Relaxed crystal structures

KTi3Te6 (P-31m), relaxed in r2SCAN+rVV10:
{"group": "P-31m", "cell": {"a": 6.643, "c": 8.74}, "sites": [["K", "1b", 0, 0, 0.5], ["Ti", "1a", 0, 0, 0], ["Ti", "2c", "1/3", "2/3", 0], ["Te", "6k", 0.3361, 0, 0.1926]]}

Ti2Te (P4/nmm), relaxed in r2SCAN+rVV10:
{"group": "P4/nmm", "origin": 2, "cell": {"a": 3.563, "c": 10.154}, "sites": [["Ti", "2c", 0.25, 0.25, 0.0563], ["Ti", "2c", 0.25, 0.25, 0.7847], ["Te", "2c", 0.25, 0.25, 0.3422]]}

TiNbTe (P4/nmm), relaxed in r2SCAN+rVV10:
{"group": "P4/nmm", "origin": 2, "cell": {"a": 3.469, "c": 10.655}, "sites": [["Nb", "2c", 0.25, 0.25, 0.0707], ["Ti", "2c", 0.25, 0.25, 0.7813], ["Te", "2c", 0.25, 0.25, 0.348]]}

TiNbTe4 (P2/m), relaxed in r2SCAN+rVV10:
{"group": "P2/m", "cell": {"a": 6.481, "b": 3.739, "c": 6.774, "beta": 90.05}, "sites": [["Ti", "1a", 0, 0, 0], ["Nb", "1e", 0.5, 0.5, 0], ["Te", "2m", 0.3296, 0, 0.262], ["Te", "2n", 0.8372, 0.5, 0.2574]]}

Ti4NbTe4 (I4/m), relaxed in vdW-DF-cx:
{"group": "I4/m", "cell": {"a": 10.153, "c": 3.662}, "sites": [["Nb", "2a", 0, 0, 0], ["Ti", "8h", 0.3159, 0.3799, 0], ["Te", "8h", 0.0592, 0.2841, 0]]}

Cu2TiTe4 (I-42m), relaxed in r2SCAN+rVV10:
{"group": "I-42m", "cell": {"a": 6.01, "c": 10.884}, "sites": [["Ti", "2a", 0, 0, 0], ["Cu", "4c", 0, 0.5, 0], ["Te", "8i", 0.2624, 0.2624, 0.1277]]}

TiMo2Te6 (Cm), relaxed in r2SCAN+rVV10:
{"group": "Cm", "cell": {"a": 6.299, "b": 10.929, "c": 7.124, "beta": 107.12}, "sites": [["Ti", "2a", 0, 0, 0], ["Mo", "4b", -0.0004, 0.3316, -0.0002], ["Te", "2a", 0.4236, 0, 0.2585], ["Te", "2a", 0.2516, 0, 0.7424], ["Te", "4b", 0.9172, 0.1683, 0.2604], ["Te", "4b", 0.7444, 0.1682, 0.7405]]}

TiTe2 (R3m), relaxed in r2SCAN+rVV10:
{"group": "R3m", "cell": {"a": 3.761, "c": 20.544}, "sites": [["Ti", "3a", 0, 0, 0], ["Te", "3a", 0, 0, 0.2483], ["Te", "3a", 0, 0, 0.4192]]}

Zr4TiTe4 (I4/m), relaxed in vdW-DF-cx:
{"group": "I4/m", "cell": {"a": 10.555, "c": 3.851}, "sites": [["Ti", "2a", 0, 0, 0], ["Zr", "8h", 0.3128, 0.37, 0], ["Te", "8h", 0.0508, 0.2834, 0]]}

ZrTiTe (Pnma), relaxed in vdW-DF-cx:
{"group": "Pnma", "cell": {"a": 7.184, "b": 3.792, "c": 8.733}, "sites": [["Zr", "4c", 0.0504, 0.25, 0.1695], ["Ti", "4c", 0.1313, 0.25, 0.5641], ["Te", "4c", 0.7525, 0.25, 0.6354]]}

ScTiTe (Pnma), relaxed in r2SCAN+rVV10:
{"group": "Pnma", "cell": {"a": 7.226, "b": 3.83, "c": 8.856}, "sites": [["Sc", "4c", 0.054, 0.25, 0.1573], ["Ti", "4c", 0.1258, 0.25, 0.5547], ["Te", "4c", 0.7506, 0.25, 0.6459]]}

Ti2NbTe6 (P-31m), relaxed in r2SCAN+rVV10:
{"group": "P-31m", "cell": {"a": 6.51, "c": 6.716}, "sites": [["Nb", "1a", 0, 0, 0], ["Ti", "2c", "1/3", "2/3", 0], ["Te", "6k", 0.3373, 0, 0.2587]]}

TiNb2Te6 (P-31m), relaxed in r2SCAN+rVV10:
{"group": "P-31m", "cell": {"a": 6.449, "c": 6.793}, "sites": [["Ti", "1a", 0, 0, 0], ["Nb", "2c", "1/3", "2/3", 0], ["Te", "6k", 0.3288, 0, 0.2618]]}

TiNb2Te6 (R-3), relaxed in vdW-DF-cx:
{"group": "R-3", "cell": {"a": 6.352, "c": 19.782}, "sites": [["Ti", "3a", 0, 0, 0], ["Nb", "6c", 0, 0, 0.3331], ["Te", "18f", 0.3281, -0.0008, 0.091]]}

TiNb2Te6 (C2/m), relaxed in vdW-DF-cx:
{"group": "C2/m", "cell": {"a": 14.569, "b": 3.648, "c": 9.217, "beta": 110.09}, "sites": [["Ti", "2a", 0, 0, 0], ["Nb", "4i", 0.3217, 0, 0.6453], ["Te", "4i", 0.0239, 0, 0.3107], ["Te", "4i", 0.3205, 0, 0.3457], ["Te", "4i", 0.3551, 0, 0.9712]]}

TiMo2Te6 (C2/m), relaxed in r2SCAN+rVV10:
{"group": "C2/m", "cell": {"a": 15.247, "b": 3.587, "c": 9.555, "beta": 112.99}, "sites": [["Ti", "2a", 0, 0, 0], ["Mo", "4i", 0.3085, 0, 0.6255], ["Te", "4i", 0.0389, 0, 0.3081], ["Te", "4i", 0.3189, 0, 0.3521], ["Te", "4i", 0.356, 0, 0.9539]]}

TiNbTe4 (P2/c), relaxed in r2SCAN+rVV10:
{"group": "P2/c", "cell": {"a": 6.782, "b": 7.508, "c": 6.493, "beta": 89.77}, "sites": [["Nb", "2e", 0, 0.1109, 0.25], ["Ti", "2e", 0, 0.6232, 0.25], ["Te", "4g", 0.2645, 0.1279, 0.583], ["Te", "4g", 0.2537, 0.6209, 0.5817]]}
